Relaxed surfaces of AlTe (P21/c)

Miller indices refer to the conventional cell with roughly a = 6.3 Å, b = 5.4 Å, c = 7.9 Å, beta = 95.0°. A slab's termination, or an adsorbate's site, needn't be the most stable one. Unless it was free, the lattice is the bulk crystal's, which may come from another functional.

A (100) slab (8 Al and 8 Te atoms), relaxed in r2SCAN+rVV10:
16
Lattice="5.1961 0 0 0 7.8004 0 0 0 24.1815" pbc="T T F"
Te 2.519 1.183 7.13
Te 0.079 5.083 7.13
Al 1.563 3.295 8.482
Al 1.035 7.195 8.482
Al 4.161 0.605 9.191
Al 3.633 4.506 9.191
Te 5.117 2.718 10.543
Te 2.678 6.618 10.543
Te 2.519 1.763 13.639
Te 0.079 5.663 13.639
Al 1.563 3.875 14.991
Al 1.035 7.776 14.991
Al 4.161 1.186 15.7
Al 3.633 5.086 15.7
Te 5.117 3.298 17.052
Te 2.678 7.198 17.052
